Relaxed structures: C2/m CuAl(001) on P63/mmc CuS(0001)

5 cells of CuAl(001) on 10 of CuS(0001), with [110] along [1-100]; the film is strained by +3.3% and −2.4% in the plane and −0.4% along its normal. The learned potential PET-MAD placed the film on the substrate, for up to three pairs of terminations. DFT then relaxed up to 6 Å on each side of the interface, with the rest of the substrate held and the rest of the film rigid, and the same atoms of each slab alone.

The interface (75 Al, 135 Cu and 60 S atoms), relaxed in r2SCAN+rVV10:
270
Lattice="0 6.5038 0 -18.7748 0 0 0 0 44.8" pbc="T T F"
Cu -15.045 2.156 7.079
Cu -11.29 2.156 7.079
Cu -7.535 2.156 7.079
Cu -3.78 2.156 7.079
Cu -0.025 2.156 7.079
Cu -16.922 5.407 7.079
Cu -13.168 5.407 7.079
Cu -9.412 5.407 7.079
Cu -5.657 5.407 7.079
Cu -1.903 5.407 7.079
S -16.921 3.238 7.277
S -13.166 3.238 7.277
S -9.411 3.238 7.277
S -5.656 3.238 7.277
S -1.901 3.238 7.277
S -15.044 6.49 7.277
S -11.289 6.49 7.277
S -7.534 6.49 7.277
S -3.779 6.49 7.277
S -0.024 6.49 7.277
S -15.043 0.001 9.464
S -11.288 0.001 9.464
S -7.533 0.001 9.464
S -3.778 0.001 9.464
S -0.023 0.001 9.464
S -16.92 3.253 9.464
S -13.165 3.253 9.464
S -9.411 3.253 9.464
S -5.655 3.253 9.464
S -1.901 3.253 9.464
Cu -16.922 1.084 10.151
Cu -13.166 1.084 10.151
Cu -9.412 1.084 10.151
Cu -5.657 1.084 10.151
Cu -1.902 1.084 10.151
Cu -15.044 4.336 10.151
Cu -11.289 4.336 10.151
Cu -7.534 4.336 10.151
Cu -3.779 4.336 10.151
Cu -0.024 4.336 10.151
S -16.897 1.084 12.459
S -13.142 1.084 12.459
S -9.387 1.084 12.459
S -5.632 1.084 12.459
S -1.878 1.084 12.459
Cu -15.02 2.168 12.459
Cu -11.265 2.168 12.459
Cu -7.51 2.168 12.459
Cu -3.755 2.168 12.459
Cu 0 2.168 12.459
S -15.02 4.336 12.459
S -11.265 4.336 12.459
S -7.51 4.336 12.459
S -3.755 4.336 12.459
S 0 4.336 12.459
Cu -16.897 5.42 12.459
Cu -13.142 5.42 12.459
Cu -9.387 5.42 12.459
Cu -5.632 5.42 12.459
Cu -1.878 5.42 12.459
Cu -16.897 1.084 14.782
Cu -13.142 1.084 14.782
Cu -9.387 1.084 14.782
Cu -5.632 1.084 14.782
Cu -1.878 1.084 14.782
Cu -15.02 4.336 14.782
Cu -11.265 4.336 14.782
Cu -7.51 4.336 14.782
Cu -3.755 4.336 14.782
Cu 0 4.336 14.782
S -15.02 0 15.477
S -11.265 0 15.477
S -7.51 0 15.477
S -3.755 0 15.477
S 0 0 15.477
S -16.897 3.252 15.477
S -13.142 3.252 15.477
S -9.387 3.252 15.477
S -5.632 3.252 15.477
S -1.878 3.252 15.477
S -11.27 0.005 17.569
S -3.76 0.017 17.583
S -0.016 0.019 17.597
S -13.122 3.238 17.575
S -9.382 3.22 17.578
S -16.888 3.284 17.581
S -5.608 3.251 17.587
S -1.851 3.252 17.579
S -15.044 6.477 17.578
S -7.492 6.501 17.579
Cu -9.378 5.396 18.131
Cu -15.02 2.14 18.168
Cu -7.486 2.162 18.243
Cu -13.148 5.412 18.168
Cu -1.888 5.421 18.248
Cu -11.268 2.149 18.342
Cu -18.735 2.193 18.322
Cu -3.72 2.191 18.298
Cu -5.615 5.404 18.304
Cu -16.943 5.431 18.395
Cu -16.686 1.036 20.033
Cu -18.751 4.33 20.244
S -14.946 2.393 20.412
Cu -4.007 4.161 20.404
S -13.133 5.548 20.401
S -9.538 5.502 20.355
S -3.552 1.973 20.544
S -7.446 2.288 20.477
S -1.967 5.303 20.529
Cu -12.983 1.329 20.581
S -18.692 2.069 20.641
S -11.052 2.383 20.622
S -5.738 5.569 20.588
S -16.877 5.422 20.742
Cu -7.75 4.396 21.12
Cu -9.111 1.052 21.169
Cu -5.567 1.368 21.285
Cu -14.882 4.492 21.33
Cu -11.429 4.521 21.469
Cu -1.715 0.746 21.566
Cu -2.142 3.008 22.175
Cu -5.684 3.879 22.317
Cu -17.15 1.261 22.433
Cu -11.116 1.105 22.549
Cu -18.354 3.575 22.534
Cu -13.431 6.383 22.524
Cu -7.154 6.384 22.539
Cu -14.721 2.259 22.611
Cu -3.283 5.135 22.56
Cu -9.504 5.397 22.624
Al -10.349 3.195 23.616
Al -6.405 1.852 23.702
Al -17.811 5.655 23.708
Al -2.808 0.563 23.81
Al -0.408 1.663 23.772
Al -14.075 4.295 23.763
Al -7.684 4.345 23.781
Al -15.362 0.366 23.89
Al -3.95 3.2 23.918
Al -11.558 5.645 23.89
Al -9.047 0.733 24.073
Al -5.233 5.785 24.141
Al -12.831 1.768 24.196
Al -16.557 3.035 24.178
Al -1.41 4.342 24.181
Cu -4.572 1.357 25.424
Cu -8.317 2.654 25.365
Cu -12.114 3.856 25.425
Cu -9.693 4.881 25.398
Cu -15.905 5.119 25.425
Cu -0.857 6.443 25.424
Cu -17.279 0.862 25.505
Cu -2.204 2.222 25.534
Cu -5.933 3.587 25.48
Cu -13.498 6.054 25.481
Cu -9.02 0.509 26.683
Al -15.124 0.988 26.714
Al -6.688 1.274 26.682
Cu -12.775 1.755 26.738
Al -0.097 2.305 26.732
Al -10.429 2.569 26.672
Cu -16.551 3.046 26.727
Al -14.218 3.801 26.728
Cu -1.521 4.37 26.743
Al -7.616 4.926 26.728
Al -17.971 5.113 26.742
Cu -5.281 5.715 26.733
Al -11.351 6.208 26.73
Al -2.946 6.434 26.733
Al -3.853 3.651 26.785
Cu -0.818 0.042 28.01
Cu -4.573 1.343 28.01
Cu -8.328 2.644 28.01
Cu -12.083 3.944 28.01
Cu -15.838 5.245 28.01
Cu -17.212 0.998 28.104
Cu -2.192 2.299 28.104
Cu -5.947 3.599 28.104
Cu -9.702 4.9 28.104
Cu -13.457 6.201 28.104
Al -9.039 0.437 29.299
Al -12.794 1.738 29.299
Al -16.549 3.039 29.299
Al -1.53 4.34 29.299
Al -5.284 5.64 29.299
Al -2.78 0.45 29.535
Al -6.535 1.751 29.535
Al -10.29 3.052 29.535
Al -14.045 4.353 29.535
Al -17.8 5.653 29.535
Al -15.296 0.464 29.773
Al -0.277 1.765 29.773
Al -4.032 3.066 29.773
Al -7.787 4.366 29.773
Al -11.541 5.667 29.773
Cu -10.876 1.204 30.966
Cu -14.631 2.505 30.966
Cu -18.386 3.806 30.966
Cu -3.367 5.107 30.966
Cu -7.122 6.407 30.966
Cu -4.74 0.859 31.06
Cu -8.495 2.16 31.06
Cu -12.25 3.461 31.06
Cu -16.005 4.761 31.06
Cu -0.985 6.062 31.06
Cu -15.306 0.414 32.329
Al -12.975 1.176 32.297
Cu -0.287 1.715 32.329
Al -16.73 2.477 32.297
Cu -4.042 3.016 32.329
Al -1.71 3.777 32.297
Cu -7.797 4.317 32.329
Al -5.465 5.078 32.297
Cu -11.552 5.617 32.329
Al -9.22 6.379 32.297
Al -2.621 0.952 32.359
Al -6.376 2.253 32.359
Al -10.131 3.553 32.359
Al -13.886 4.854 32.359
Al -17.641 6.155 32.359
Cu -10.856 1.286 33.595
Cu -14.611 2.587 33.595
Cu -18.366 3.888 33.595
Cu -3.346 5.188 33.595
Cu -7.102 6.489 33.595
Cu -4.723 0.911 33.666
Cu -8.478 2.211 33.666
Cu -12.233 3.512 33.666
Cu -15.988 4.813 33.666
Cu -0.968 6.114 33.666
Al -15.335 0.394 34.827
Al -0.315 1.695 34.827
Al -4.07 2.995 34.827
Al -7.825 4.296 34.827
Al -11.58 5.597 34.827
Al -9.073 0.362 35.097
Al -12.828 1.663 35.097
Al -16.583 2.964 35.097
Al -1.563 4.264 35.097
Al -5.318 5.565 35.097
Al -2.807 0.385 35.342
Al -6.562 1.686 35.342
Al -10.317 2.986 35.342
Al -14.072 4.287 35.342
Al -17.826 5.588 35.342
Cu -17.165 1.161 36.594
Cu -2.146 2.462 36.594
Cu -5.901 3.763 36.594
Cu -9.656 5.063 36.594
Cu -13.41 6.364 36.594
Cu -11.054 0.713 36.69
Cu -14.809 2.014 36.69
Cu -18.564 3.314 36.69
Cu -3.544 4.615 36.69
Cu -7.299 5.916 36.69
Al -0.538 0.967 37.654
Al -4.293 2.268 37.654
Al -8.048 3.569 37.654
Al -11.803 4.869 37.654
Al -15.558 6.17 37.654
Cu -2.85 0.285 37.804
Al -8.92 0.882 37.833
Cu -6.605 1.585 37.804
Al -12.675 2.182 37.833
Cu -10.36 2.886 37.804
Al -16.43 3.483 37.833
Cu -14.115 4.187 37.804
Al -1.41 4.784 37.833
Cu -17.87 5.488 37.804
Al -5.165 6.085 37.833

The strained slab of C2/m CuAl(001) alone (75 Al and 75 Cu atoms), relaxed in r2SCAN+rVV10:
150
Lattice="0 6.5038 0 -18.7748 0 0 0 0 28.8" pbc="T T F"
Cu -13.296 0.156 6.783
Cu -17.05 1.456 6.783
Cu -2.031 2.758 6.783
Cu -5.785 4.058 6.782
Cu -9.541 5.36 6.784
Cu -10.924 1.034 6.856
Cu -14.679 2.335 6.856
Cu -18.434 3.635 6.857
Cu -3.414 4.936 6.856
Cu -7.169 6.236 6.857
Al -2.755 0.541 7.848
Al -6.507 1.841 7.848
Al -10.264 3.142 7.848
Al -14.019 4.443 7.848
Al -17.773 5.743 7.848
Al -15.321 0.352 7.98
Al -0.302 1.65 7.977
Al -4.056 2.955 7.981
Al -7.812 4.251 7.976
Al -11.567 5.555 7.979
Al -8.968 0.647 8.306
Al -12.724 1.947 8.306
Al -16.479 3.247 8.306
Al -1.459 4.549 8.306
Al -5.214 5.847 8.307
Cu -0.824 0.021 9.625
Cu -17.211 0.963 9.643
Cu -4.579 1.321 9.625
Cu -2.191 2.264 9.643
Cu -8.333 2.623 9.625
Cu -5.946 3.564 9.643
Cu -12.088 3.923 9.625
Cu -9.701 4.865 9.642
Cu -15.844 5.224 9.625
Cu -13.456 6.166 9.643
Cu -9.02 0.492 10.899
Al -15.105 1.038 10.904
Al -6.689 1.246 10.857
Cu -12.775 1.792 10.899
Al -0.085 2.339 10.904
Al -10.444 2.547 10.857
Cu -16.53 3.093 10.899
Al -3.84 3.64 10.905
Al -14.199 3.847 10.857
Cu -1.51 4.394 10.899
Al -7.595 4.94 10.903
Al -17.953 5.148 10.857
Cu -5.265 5.695 10.9
Al -11.35 6.241 10.904
Al -2.934 6.449 10.857
Cu -0.81 0.053 12.174
Cu -4.565 1.353 12.174
Cu -8.32 2.654 12.174
Cu -12.075 3.955 12.174
Cu -15.83 5.256 12.174
Cu -17.203 1.009 12.267
Cu -2.184 2.309 12.267
Cu -5.939 3.61 12.267
Cu -9.694 4.911 12.267
Cu -13.448 6.212 12.267
Al -9.031 0.448 13.462
Al -12.786 1.749 13.462
Al -16.541 3.05 13.462
Al -1.521 4.35 13.462
Al -5.276 5.651 13.462
Al -2.772 0.461 13.698
Al -6.527 1.762 13.698
Al -10.282 3.063 13.698
Al -14.037 4.363 13.698
Al -17.792 5.664 13.698
Al -15.288 0.475 13.936
Al -0.268 1.776 13.936
Al -4.023 3.076 13.936
Al -7.778 4.377 13.936
Al -11.533 5.678 13.936
Cu -10.868 1.215 15.129
Cu -14.623 2.516 15.129
Cu -18.378 3.817 15.129
Cu -3.358 5.117 15.129
Cu -7.113 6.418 15.129
Cu -4.732 0.87 15.223
Cu -8.487 2.171 15.223
Cu -12.242 3.471 15.223
Cu -15.997 4.772 15.223
Cu -0.977 6.073 15.223
Cu -15.298 0.425 16.492
Al -2.613 0.963 16.523
Al -12.966 1.187 16.46
Cu -0.278 1.726 16.492
Al -6.368 2.263 16.523
Al -16.721 2.487 16.46
Cu -4.033 3.027 16.492
Al -10.123 3.564 16.523
Al -1.701 3.788 16.46
Cu -7.788 4.327 16.492
Al -13.878 4.865 16.523
Al -5.456 5.089 16.46
Cu -11.543 5.628 16.492
Al -17.633 6.166 16.523
Al -9.211 6.39 16.46
Cu -4.715 0.921 17.829
Cu -10.848 1.297 17.758
Cu -8.47 2.222 17.829
Cu -14.603 2.597 17.758
Cu -12.225 3.523 17.829
Cu -18.358 3.898 17.758
Cu -15.98 4.823 17.829
Cu -3.338 5.199 17.758
Cu -0.96 6.124 17.829
Cu -7.093 6.5 17.758
Al -15.327 0.405 18.991
Al -0.307 1.705 18.991
Al -4.062 3.006 18.991
Al -7.817 4.307 18.991
Al -11.572 5.608 18.991
Al -9.065 0.373 19.26
Al -12.82 1.674 19.26
Al -16.575 2.974 19.26
Al -1.555 4.275 19.26
Al -5.31 5.576 19.26
Al -2.798 0.395 19.505
Al -6.553 1.696 19.505
Al -10.308 2.997 19.505
Al -14.063 4.298 19.505
Al -17.818 5.598 19.505
Cu -17.157 1.172 20.757
Cu -2.137 2.473 20.757
Cu -5.892 3.773 20.757
Cu -9.647 5.074 20.757
Cu -13.402 6.375 20.757
Cu -11.046 0.724 20.853
Cu -14.8 2.024 20.853
Cu -18.555 3.325 20.853
Cu -3.536 4.626 20.853
Cu -7.29 5.926 20.853
Al -0.53 0.978 21.817
Al -4.285 2.279 21.817
Al -8.04 3.579 21.817
Al -11.795 4.88 21.817
Al -15.55 6.181 21.817
Cu -2.842 0.295 21.967
Al -8.912 0.892 21.996
Cu -6.597 1.596 21.967
Al -12.667 2.193 21.996
Cu -10.352 2.897 21.967
Al -16.422 3.494 21.996
Cu -14.107 4.198 21.967
Al -1.402 4.795 21.996
Cu -17.862 5.498 21.967
Al -5.157 6.095 21.996

The interface (75 Al, 135 Cu and 60 S atoms), relaxed in r2SCAN+rVV10:
270
Lattice="0 6.5038 0 -18.7748 0 0 0 0 44.8" pbc="T T F"
Cu -15.045 2.156 6.924
Cu -11.29 2.156 6.924
Cu -7.535 2.156 6.924
Cu -3.78 2.156 6.924
Cu -0.025 2.156 6.924
Cu -16.922 5.407 6.924
Cu -13.168 5.407 6.924
Cu -9.412 5.407 6.924
Cu -5.657 5.407 6.924
Cu -1.903 5.407 6.924
S -16.921 3.238 7.122
S -13.166 3.238 7.122
S -9.411 3.238 7.122
S -5.656 3.238 7.122
S -1.901 3.238 7.122
S -15.044 6.49 7.122
S -11.289 6.49 7.122
S -7.534 6.49 7.122
S -3.779 6.49 7.122
S -0.024 6.49 7.122
S -15.043 0.001 9.309
S -11.288 0.001 9.309
S -7.533 0.001 9.309
S -3.778 0.001 9.309
S -0.023 0.001 9.309
S -16.92 3.253 9.309
S -13.165 3.253 9.309
S -9.411 3.253 9.309
S -5.655 3.253 9.309
S -1.901 3.253 9.309
Cu -16.922 1.084 9.996
Cu -13.166 1.084 9.996
Cu -9.412 1.084 9.996
Cu -5.657 1.084 9.996
Cu -1.902 1.084 9.996
Cu -15.044 4.336 9.996
Cu -11.289 4.336 9.996
Cu -7.534 4.336 9.996
Cu -3.779 4.336 9.996
Cu -0.024 4.336 9.996
S -16.897 1.084 12.304
S -13.142 1.084 12.304
S -9.387 1.084 12.304
S -5.632 1.084 12.304
S -1.878 1.084 12.304
Cu -15.02 2.168 12.304
Cu -11.265 2.168 12.304
Cu -7.51 2.168 12.304
Cu -3.755 2.168 12.304
Cu 0 2.168 12.304
S -15.02 4.336 12.304
S -11.265 4.336 12.304
S -7.51 4.336 12.304
S -3.755 4.336 12.304
S 0 4.336 12.304
Cu -16.897 5.42 12.304
Cu -13.142 5.42 12.304
Cu -9.387 5.42 12.304
Cu -5.632 5.42 12.304
Cu -1.878 5.42 12.304
Cu -16.897 1.084 14.627
Cu -13.142 1.084 14.627
Cu -9.387 1.084 14.627
Cu -5.632 1.084 14.627
Cu -1.878 1.084 14.627
Cu -15.02 4.336 14.627
Cu -11.265 4.336 14.627
Cu -7.51 4.336 14.627
Cu -3.755 4.336 14.627
Cu 0 4.336 14.627
S -15.02 0 15.322
S -11.265 0 15.322
S -7.51 0 15.322
S -3.755 0 15.322
S 0 0 15.322
S -16.897 3.252 15.322
S -13.142 3.252 15.322
S -9.387 3.252 15.322
S -5.632 3.252 15.322
S -1.878 3.252 15.322
S -7.513 0.004 17.42
S -3.75 0.011 17.43
S -16.898 3.208 17.429
S -13.175 3.219 17.429
S -9.417 3.24 17.432
S -5.635 3.261 17.42
S -1.879 3.25 17.413
S -18.768 6.479 17.419
S -15.02 6.47 17.424
S -11.256 6.494 17.437
Cu -0.017 2.142 18.031
Cu -7.507 2.173 18.073
Cu -3.759 2.18 18.099
Cu -16.901 5.375 18.051
Cu -13.131 5.398 18.065
Cu -9.368 5.404 18.149
Cu -5.641 5.422 18.056
Cu -1.881 5.41 18.053
Cu -15.032 2.111 18.154
Cu -11.293 2.163 18.169
Cu -7.275 4.456 20.129
Cu -9.543 1.117 20.334
S -0.14 2.205 20.315
S -16.877 5.314 20.305
S -13.08 5.278 20.341
S -1.725 5.38 20.315
S -5.465 5.671 20.344
S -15.154 1.884 20.418
S -11.542 2.024 20.429
S -7.632 2.272 20.367
S -3.744 2.585 20.363
S -9.269 5.431 20.445
Cu -2.155 1.054 20.489
Cu -5.628 1.411 20.587
Cu -14.967 4.098 20.612
Cu -11.088 4.179 20.575
Cu -17.185 0.992 21.028
Cu -18.644 4.258 21.247
Cu -13.318 0.8 21.34
Cu -3.641 4.797 21.402
Al -0.618 1.608 22.54
Al -8.21 4.343 22.518
Al -15.541 0.356 22.609
Al -4.463 2.729 22.642
Al -16.538 3.871 22.625
Al -5.429 6.375 22.624
Cu -6.845 2.08 22.738
Al -1.554 5.297 22.734
Al -11.914 5.448 22.651
Al -9.146 1.256 22.806
Al -12.806 2.69 22.847
Cu -2.993 0.757 22.861
Cu -10.462 3.376 22.901
Cu -14.27 4.726 22.91
Cu -17.951 6.015 22.884
Cu -13.529 0.376 23.916
Cu -17.277 1.652 23.868
Cu -2.316 2.903 23.945
Cu -18.691 3.832 23.92
Cu -6.11 4.181 23.897
Cu -3.708 5.102 23.95
Cu -9.851 5.532 24.014
Cu -7.456 6.42 24.003
Cu -11.187 1.244 24.099
Cu -14.938 2.59 24.11
Al -6.797 1.976 25.21
Al -3.055 0.649 25.277
Al -10.554 3.276 25.312
Al -14.283 4.599 25.32
Al -18.043 5.853 25.296
Al -0.497 1.989 25.417
Al -15.541 0.697 25.455
Al -4.285 3.306 25.464
Al -8.039 4.596 25.468
Al -11.803 5.922 25.511
Al -16.788 3.304 25.719
Al -1.765 4.595 25.69
Al -5.547 5.89 25.68
Al -9.268 0.689 25.765
Al -13.045 1.998 25.765
Cu -1.116 0.148 26.895
Cu -4.879 1.441 26.892
Cu -8.617 2.755 26.918
Cu -12.376 4.065 26.94
Cu -16.135 5.368 26.93
Cu -17.505 1.109 27.007
Cu -2.471 2.406 26.975
Cu -6.237 3.691 26.997
Cu -9.986 5.003 27.02
Cu -13.757 6.302 27.05
Al -3.21 0.119 28.251
Cu -9.297 0.658 28.283
Al -15.387 1.196 28.314
Al -6.965 1.419 28.251
Cu -13.052 1.959 28.283
Al -0.367 2.496 28.314
Al -10.72 2.72 28.251
Cu -16.807 3.259 28.283
Al -4.122 3.797 28.314
Al -14.475 4.021 28.251
Cu -1.787 4.56 28.283
Al -7.877 5.098 28.314
Al -18.23 5.322 28.251
Cu -5.542 5.861 28.283
Al -11.632 6.399 28.314
Cu -1.091 0.212 29.552
Cu -17.484 1.168 29.645
Cu -4.846 1.513 29.552
Cu -2.465 2.469 29.645
Cu -8.601 2.813 29.552
Cu -6.219 3.769 29.645
Cu -12.356 4.114 29.552
Cu -9.974 5.07 29.645
Cu -16.111 5.415 29.552
Cu -13.729 6.371 29.645
Al -9.312 0.607 30.84
Al -13.067 1.908 30.84
Al -16.822 3.209 30.84
Al -1.802 4.509 30.84
Al -5.557 5.81 30.84
Al -3.053 0.62 31.076
Al -6.808 1.921 31.076
Al -10.562 3.222 31.076
Al -14.318 4.522 31.076
Al -18.073 5.823 31.076
Al -15.569 0.634 31.314
Al -0.549 1.935 31.314
Al -4.304 3.236 31.314
Al -8.059 4.536 31.314
Al -11.814 5.837 31.314
Cu -7.394 0.073 32.507
Cu -11.149 1.374 32.507
Cu -14.904 2.675 32.507
Cu -18.659 3.976 32.507
Cu -3.639 5.277 32.507
Cu -5.013 1.029 32.601
Cu -8.768 2.33 32.601
Cu -12.523 3.63 32.601
Cu -16.277 4.931 32.601
Cu -1.258 6.232 32.601
Al -9.499 0.035 33.838
Al -13.254 1.336 33.838
Al -17.009 2.637 33.838
Al -1.989 3.938 33.838
Al -5.744 5.238 33.838
Cu -15.582 0.592 33.851
Al -2.887 1.151 33.905
Cu -0.562 1.893 33.851
Al -6.642 2.452 33.905
Cu -4.317 3.194 33.851
Al -10.397 3.753 33.905
Cu -8.072 4.495 33.851
Al -14.152 5.054 33.905
Cu -11.827 5.795 33.851
Al -17.907 6.354 33.905
Cu -7.381 0.145 35.101
Cu -5.002 1.067 35.14
Cu -11.136 1.446 35.101
Cu -8.757 2.367 35.14
Cu -14.891 2.746 35.101
Cu -12.512 3.668 35.14
Cu -18.646 4.047 35.101
Cu -16.267 4.969 35.14
Cu -3.626 5.348 35.101
Cu -1.247 6.27 35.14
Al -15.626 0.481 36.396
Al -0.607 1.782 36.396
Al -4.362 3.083 36.396
Al -8.117 4.383 36.396
Al -11.871 5.684 36.396
Al -9.294 0.695 36.741
Al -13.049 1.995 36.741
Al -16.804 3.296 36.741
Al -1.784 4.597 36.741
Al -5.539 5.897 36.741
Al -3.076 0.544 36.889
Al -6.831 1.845 36.889
Al -10.586 3.146 36.889
Al -14.341 4.447 36.889
Al -18.096 5.747 36.889
Cu -13.69 0.031 37.888
Cu -17.445 1.332 37.888
Cu -2.425 2.633 37.888
Cu -6.18 3.934 37.888
Cu -9.935 5.234 37.888
Cu -11.302 0.946 37.966
Cu -15.057 2.246 37.966
Cu -0.037 3.547 37.966
Cu -3.792 4.848 37.966
Cu -7.547 6.149 37.966

The strained slab of C2/m CuAl(001) alone (75 Al and 75 Cu atoms), relaxed in r2SCAN+rVV10:
150
Lattice="0 6.5038 0 -18.7748 0 0 0 0 28.8" pbc="T T F"
Al -15.712 0.141 6.789
Cu -3.007 0.746 6.823
Al -0.692 1.442 6.789
Cu -6.762 2.047 6.823
Al -4.447 2.743 6.789
Cu -10.517 3.347 6.823
Al -8.202 4.043 6.789
Cu -14.272 4.648 6.823
Al -11.957 5.344 6.789
Cu -18.027 5.949 6.823
Al -5.321 0.06 6.976
Al -9.076 1.36 6.976
Al -12.831 2.661 6.976
Al -16.586 3.962 6.976
Al -1.566 5.263 6.976
Cu -13.581 0.299 7.909
Cu -17.336 1.599 7.91
Cu -2.316 2.9 7.91
Cu -6.071 4.202 7.908
Cu -9.826 5.502 7.909
Cu -11.218 1.18 8.016
Cu -14.973 2.481 8.016
Cu -18.728 3.781 8.016
Cu -3.708 5.082 8.016
Cu -7.463 6.383 8.017
Al -3.049 0.632 9.283
Al -6.804 1.932 9.284
Al -10.559 3.233 9.283
Al -14.314 4.534 9.283
Al -18.069 5.834 9.283
Al -15.561 0.651 9.508
Al -0.541 1.952 9.508
Al -4.296 3.253 9.508
Al -8.051 4.554 9.508
Al -11.806 5.854 9.508
Al -9.302 0.63 9.778
Al -13.057 1.93 9.778
Al -16.811 3.232 9.778
Al -1.792 4.532 9.778
Al -5.547 5.833 9.778
Cu -1.134 0.098 10.961
Cu -17.522 1.041 11.037
Cu -4.889 1.399 10.96
Cu -2.503 2.342 11.037
Cu -8.644 2.7 10.96
Cu -6.258 3.642 11.037
Cu -12.399 4 10.96
Cu -10.013 4.943 11.037
Cu -16.154 5.301 10.96
Cu -13.768 6.244 11.037
Al -3.231 0.069 12.28
Cu -9.318 0.608 12.312
Al -15.407 1.145 12.343
Al -6.986 1.369 12.28
Cu -13.073 1.909 12.312
Al -0.387 2.446 12.343
Al -10.741 2.67 12.28
Cu -16.828 3.209 12.312
Al -4.142 3.747 12.343
Al -14.496 3.971 12.28
Cu -1.808 4.51 12.312
Al -7.897 5.048 12.343
Al -18.251 5.272 12.28
Cu -5.563 5.811 12.312
Al -11.652 6.348 12.343
Cu -1.112 0.162 13.581
Cu -4.867 1.463 13.581
Cu -8.622 2.763 13.581
Cu -12.377 4.064 13.581
Cu -16.131 5.365 13.581
Cu -17.505 1.118 13.674
Cu -2.485 2.418 13.674
Cu -6.24 3.719 13.674
Cu -9.995 5.02 13.674
Cu -13.75 6.321 13.674
Al -9.333 0.557 14.869
Al -13.088 1.858 14.869
Al -16.843 3.159 14.869
Al -1.823 4.459 14.869
Al -5.578 5.76 14.869
Al -3.073 0.57 15.105
Al -6.828 1.871 15.105
Al -10.583 3.172 15.105
Al -14.338 4.472 15.105
Al -18.093 5.773 15.105
Al -15.59 0.584 15.343
Al -0.57 1.885 15.343
Al -4.325 3.185 15.343
Al -8.08 4.486 15.343
Al -11.835 5.787 15.343
Cu -7.415 0.023 16.536
Cu -11.17 1.324 16.536
Cu -14.925 2.625 16.536
Cu -18.68 3.926 16.536
Cu -3.66 5.226 16.536
Cu -5.033 0.979 16.63
Cu -8.788 2.28 16.63
Cu -12.543 3.58 16.63
Cu -16.298 4.881 16.63
Cu -1.278 6.182 16.63
Cu -15.603 0.542 17.88
Al -2.908 1.101 17.934
Al -13.274 1.286 17.867
Cu -0.583 1.843 17.88
Al -6.663 2.402 17.934
Al -17.029 2.587 17.867
Cu -4.338 3.144 17.88
Al -10.418 3.703 17.934
Al -2.009 3.888 17.867
Cu -8.093 4.445 17.88
Al -14.173 5.003 17.934
Al -5.764 5.188 17.867
Cu -11.848 5.745 17.88
Al -17.928 6.304 17.934
Al -9.519 6.489 17.867
Cu -7.401 0.095 19.13
Cu -11.156 1.395 19.13
Cu -14.911 2.696 19.13
Cu -18.666 3.997 19.13
Cu -3.646 5.298 19.13
Cu -5.023 1.016 19.169
Cu -8.778 2.317 19.169
Cu -12.533 3.618 19.169
Cu -16.288 4.919 19.169
Cu -1.268 6.22 19.169
Al -15.647 0.431 20.425
Al -0.627 1.732 20.425
Al -4.382 3.033 20.425
Al -8.137 4.333 20.425
Al -11.892 5.634 20.425
Al -9.315 0.644 20.77
Al -13.07 1.945 20.77
Al -16.825 3.246 20.77
Al -1.805 4.547 20.77
Al -5.56 5.847 20.77
Al -3.097 0.494 20.918
Al -6.852 1.795 20.918
Al -10.607 3.096 20.918
Al -14.362 4.397 20.918
Al -18.117 5.697 20.918
Cu -17.466 1.282 21.917
Cu -2.446 2.583 21.917
Cu -6.201 3.884 21.917
Cu -9.956 5.184 21.917
Cu -13.711 6.485 21.917
Cu -11.323 0.895 21.995
Cu -15.078 2.196 21.995
Cu -0.058 3.497 21.995
Cu -3.813 4.798 21.995
Cu -7.568 6.098 21.995
